Relaxed structures from a DFT study of C on N's site next to C on N's site in Si2N2O (Cmc21)

They can include metastable forms, forms that only their symmetry keeps from distorting, and reference structures, such as a clean host or a free molecule. Many lattices were held, and may come from another functional. Learned potentials proposed many of the starting structures, and made any amorphous part.

A supercell with the defect (2 C, 30 N, 16 O and 32 Si atoms, net moment 2 μB), relaxed in r2SCAN:
80
Lattice="8.8847 5.501 0 4.4423 -8.2515 4.8559 4.4423 2.7505 -9.7118" pbc="T T T"
Si 7.313 -0.85 -7.31
Si 6.023 1.918 -7.312
Si 11.764 1.91 -7.282
Si 10.456 4.659 -7.267
O 4.457 1.59 -7.015
O 8.88 4.344 -7.01
N 6.964 0.667 -6.576
N 6.348 3.46 -6.614
N 10.814 0.684 -6.539
N 11.392 3.42 -6.525
N 15.258 3.422 -6.543
N 10.857 6.166 -6.524
Si 5.928 3.599 -4.951
Si 6.009 -1.943 -4.865
Si 11.761 -1.908 -4.864
Si 7.33 0.773 -4.897
Si 10.454 0.837 -4.867
Si 11.756 3.583 -4.853
Si 10.496 6.347 -4.857
Si 16.194 0.825 -4.835
O 8.878 -4.326 -4.582
O 13.327 -1.571 -4.58
O 8.882 1.172 -4.614
O 13.328 3.923 -4.605
N 6.352 -3.453 -4.101
N 11.4 -3.427 -4.129
N 6.979 -0.734 -4.12
N 10.809 -0.675 -4.125
N 15.845 -0.694 -4.086
C 6.279 2.023 -4.133
N 11.388 2.07 -4.107
N 10.81 4.823 -4.103
Si 11.761 -3.553 -2.453
Si 10.448 -0.813 -2.451
Si 5.995 -3.591 -2.426
Si 7.314 -0.842 -2.429
Si 16.213 -0.836 -2.418
Si 5.983 1.905 -2.357
Si 11.749 1.927 -2.433
Si 10.457 4.678 -2.422
O 8.887 -1.172 -2.176
O 13.312 1.574 -2.168
O 4.417 1.567 -2.061
O 8.905 4.303 -2.116
N 6.918 -4.835 -1.673
N 6.374 -2.079 -1.676
N 11.433 -2.016 -1.727
N 1.904 0.702 -1.686
N 10.794 0.701 -1.69
N 11.412 3.447 -1.691
N 6.942 0.658 -1.65
N 6.388 3.416 -1.617
Si 11.82 -1.846 -0.052
Si 7.288 -4.651 -0.006
Si 2.876 -1.919 -0.015
Si 6.003 -1.921 -0.001
Si 1.56 0.836 -0.003
Si 7.311 0.814 0.017
Si 10.442 0.836 -0.012
Si 6.011 3.571 0.041
O 8.835 -4.192 0.175
O 13.384 -1.48 0.205
O 4.438 -1.564 0.251
O 8.878 1.166 0.27
N 6.33 -3.442 0.749
C 11.439 -3.437 0.73
N 1.924 -0.691 0.723
N 10.834 -0.673 0.741
N 11.399 2.06 0.727
N 7.014 -6.182 0.755
N 6.952 -0.7 0.759
N 6.369 2.049 0.773
Si 7.315 -6.322 2.446
Si 5.998 -3.58 2.427
Si 10.467 -0.846 2.42
Si 11.776 -3.603 2.495
O 4.435 -3.938 2.689
O 8.893 -1.182 2.668
N 6.956 -4.8 3.172
N 11.391 -2.073 3.206

A supercell with the defect (2 C, 30 N, 16 O and 32 Si atoms, net moment 2 μB), relaxed in HSE06:
80
Lattice="8.8847 5.501 0 4.4423 -8.2515 4.8559 4.4423 2.7505 -9.7118" pbc="T T T"
Si 7.309 -0.848 -7.309
Si 6.025 1.92 -7.311
Si 11.761 1.913 -7.282
Si 10.459 4.661 -7.265
O 4.456 1.609 -7.026
O 8.881 4.362 -7.022
N 6.951 0.662 -6.571
N 6.36 3.456 -6.609
N 10.827 0.68 -6.534
N 11.38 3.417 -6.52
N 15.269 3.419 -6.538
N 10.869 6.162 -6.519
Si 5.93 3.598 -4.952
Si 6.011 -1.946 -4.863
Si 11.759 -1.911 -4.862
Si 7.33 0.767 -4.897
Si 10.457 0.835 -4.866
Si 11.754 3.58 -4.852
Si 10.499 6.345 -4.856
Si 16.192 0.823 -4.833
O 8.878 -4.346 -4.593
O 13.327 -1.591 -4.59
O 8.883 1.151 -4.625
O 13.328 3.903 -4.615
N 6.365 -3.449 -4.095
N 11.388 -3.424 -4.124
N 6.966 -0.731 -4.115
N 10.823 -0.671 -4.119
N 15.833 -0.69 -4.081
C 6.294 2.027 -4.128
N 11.375 2.074 -4.103
N 10.822 4.826 -4.098
Si 11.759 -3.551 -2.451
Si 10.451 -0.811 -2.45
Si 5.998 -3.588 -2.424
Si 7.311 -0.84 -2.429
Si 16.21 -0.834 -2.416
Si 5.987 1.908 -2.352
Si 11.747 1.929 -2.432
Si 10.46 4.681 -2.421
O 8.887 -1.153 -2.189
O 13.312 1.594 -2.181
O 4.418 1.588 -2.073
O 8.904 4.325 -2.129
N 6.906 -4.838 -1.668
N 6.386 -2.082 -1.671
N 11.421 -2.02 -1.722
N 1.918 0.697 -1.68
N 10.806 0.696 -1.685
N 11.399 3.442 -1.686
N 6.93 0.654 -1.645
N 6.401 3.413 -1.611
Si 11.819 -1.844 -0.052
Si 7.285 -4.654 -0.005
Si 2.873 -1.922 -0.013
Si 6.005 -1.923 0
Si 1.563 0.834 -0.002
Si 7.309 0.812 0.019
Si 10.444 0.834 -0.011
Si 6.013 3.568 0.044
O 8.834 -4.212 0.167
O 4.438 -1.583 0.24
O 13.385 -1.497 0.194
O 8.878 1.146 0.259
C 11.426 -3.43 0.735
N 1.936 -0.688 0.728
N 10.846 -0.667 0.746
N 11.386 2.065 0.732
N 7.002 -6.18 0.76
N 6.342 -3.438 0.754
N 6.938 -0.696 0.765
N 6.381 2.052 0.778
Si 7.313 -6.32 2.447
Si 6 -3.577 2.428
Si 10.468 -0.843 2.421
Si 11.773 -3.599 2.499
O 4.434 -3.919 2.676
O 8.893 -1.163 2.654
N 6.943 -4.804 3.178
N 11.377 -2.076 3.212

A supercell with the defect (2 C, 30 N, 16 O and 32 Si atoms, net moment 2 μB), relaxed in PBEsol:
80
Lattice="8.8847 5.501 0 4.4423 -8.2515 4.8559 4.4423 2.7505 -9.7118" pbc="T T T"
Si 7.318 -0.857 -7.312
Si 6.02 1.912 -7.314
Si 11.77 1.904 -7.285
Si 10.451 4.652 -7.269
O 4.459 1.553 -6.992
O 8.88 4.307 -6.989
N 6.985 0.671 -6.585
N 15.24 3.424 -6.552
N 6.33 3.465 -6.625
N 10.795 0.687 -6.548
N 11.411 3.422 -6.534
N 10.84 6.168 -6.533
Si 5.922 3.605 -4.954
Si 6.004 -1.937 -4.868
Si 11.766 -1.901 -4.867
Si 7.332 0.785 -4.897
Si 10.447 0.845 -4.87
Si 11.762 3.59 -4.855
Si 10.493 6.354 -4.859
Si 16.201 0.83 -4.837
O 8.878 -4.289 -4.557
O 13.327 -1.532 -4.556
O 8.879 1.208 -4.59
O 13.329 3.96 -4.584
N 11.42 -3.43 -4.138
N 6.996 -0.736 -4.129
N 10.789 -0.677 -4.135
N 15.866 -0.698 -4.095
C 6.257 2.022 -4.144
N 15.218 2.045 -4.11
N 11.405 2.068 -4.116
N 10.793 4.821 -4.111
Si 11.766 -3.557 -2.455
Si 10.442 -0.818 -2.455
Si 5.989 -3.598 -2.429
Si 7.318 -0.848 -2.432
Si 16.22 -0.843 -2.42
Si 5.977 1.899 -2.364
Si 11.754 1.921 -2.435
Si 10.452 4.673 -2.424
O 8.887 -1.211 -2.157
O 13.311 1.535 -2.147
O 8.906 4.263 -2.098
O 4.417 1.529 -2.037
N 6.936 -4.832 -1.682
N 6.355 -2.076 -1.685
N 11.452 -2.011 -1.738
N 1.884 0.706 -1.695
N 6.96 0.662 -1.66
N 10.773 0.705 -1.699
N 11.432 3.451 -1.7
N 6.367 3.419 -1.627
Si 11.825 -1.844 -0.055
Si 7.296 -4.643 -0.009
Si 2.882 -1.914 -0.017
Si 5.997 -1.915 -0.004
Si 1.555 0.843 -0.005
Si 7.315 0.821 0.014
Si 10.436 0.841 -0.015
Si 6.005 3.576 0.04
O 8.835 -4.144 0.189
O 13.385 -1.445 0.227
O 4.438 -1.526 0.274
O 8.877 1.201 0.293
N 7.036 -6.184 0.747
N 6.309 -3.446 0.739
C 11.454 -3.442 0.721
N 1.905 -0.695 0.713
N 6.97 -0.704 0.75
N 10.82 -0.677 0.733
N 11.417 2.056 0.718
N 6.35 2.045 0.764
Si 7.322 -6.328 2.444
Si 5.992 -3.586 2.424
Si 10.463 -0.855 2.418
Si 11.78 -3.611 2.489
O 4.435 -3.978 2.71
O 8.894 -1.221 2.686
N 6.976 -4.795 3.162
N 11.412 -2.071 3.197

A supercell with the defect (2 C, 30 N, 16 O and 32 Si atoms, net moment 2 μB), relaxed in RPBE:
80
Lattice="8.8847 5.501 0 4.4423 -8.2515 4.8559 4.4423 2.7505 -9.7118" pbc="T T T"
Si 7.325 -0.865 -7.313
Si 6.014 1.903 -7.314
Si 11.776 1.895 -7.286
Si 10.444 4.643 -7.27
O 4.459 1.5 -6.979
O 8.877 4.256 -6.973
N 7.011 0.676 -6.592
N 10.77 0.693 -6.556
N 15.216 3.429 -6.561
N 6.302 3.469 -6.632
N 11.436 3.428 -6.542
N 10.812 6.173 -6.541
Si 5.916 3.615 -4.953
Si 6 -1.927 -4.868
Si 11.771 -1.892 -4.867
Si 7.338 0.794 -4.897
Si 10.44 0.856 -4.87
Si 11.769 3.6 -4.857
Si 10.485 6.364 -4.859
Si 16.205 0.838 -4.839
O 8.878 1.263 -4.574
O 13.33 4.011 -4.569
O 8.877 -4.24 -4.542
O 13.326 -1.484 -4.541
N 11.442 -3.434 -4.146
N 7.024 -0.741 -4.137
N 10.763 -0.681 -4.143
N 15.889 -0.703 -4.105
C 6.235 2.018 -4.15
N 15.193 2.04 -4.12
N 11.431 2.065 -4.125
N 10.768 4.818 -4.119
Si 11.77 -3.567 -2.455
Si 10.437 -0.827 -2.455
Si 5.984 -3.607 -2.43
Si 7.326 -0.858 -2.433
Si 16.225 -0.853 -2.422
Si 5.969 1.888 -2.365
Si 11.761 1.913 -2.436
Si 10.445 4.663 -2.425
O 8.889 -1.26 -2.139
O 13.312 1.486 -2.132
O 8.906 4.21 -2.086
O 4.414 1.475 -2.027
N 6.964 -4.827 -1.69
N 6.331 -2.071 -1.694
N 11.477 -2.007 -1.746
N 1.855 0.711 -1.704
N 6.986 0.667 -1.67
N 10.749 0.71 -1.708
N 11.459 3.457 -1.709
N 6.339 3.423 -1.638
Si 11.832 -1.835 -0.056
Si 7.303 -4.635 -0.009
Si 2.889 -1.904 -0.018
Si 5.992 -1.906 -0.005
Si 7.322 0.83 0.013
Si 1.548 0.852 -0.006
Si 10.431 0.851 -0.016
Si 5.998 3.585 0.037
O 8.837 -4.101 0.212
O 13.384 -1.395 0.243
O 4.439 -1.477 0.291
O 8.878 1.252 0.308
N 7.06 -6.189 0.738
N 6.286 -3.45 0.731
C 11.477 -3.445 0.713
N 1.881 -0.699 0.706
N 6.996 -0.708 0.741
N 10.795 -0.682 0.724
N 11.442 2.053 0.71
N 6.325 2.04 0.755
Si 7.326 -6.338 2.443
Si 5.987 -3.594 2.424
Si 10.458 -0.863 2.416
Si 11.786 -3.622 2.487
O 4.436 -4.026 2.724
O 8.895 -1.27 2.703
N 7.002 -4.791 3.154
N 11.438 -2.068 3.187
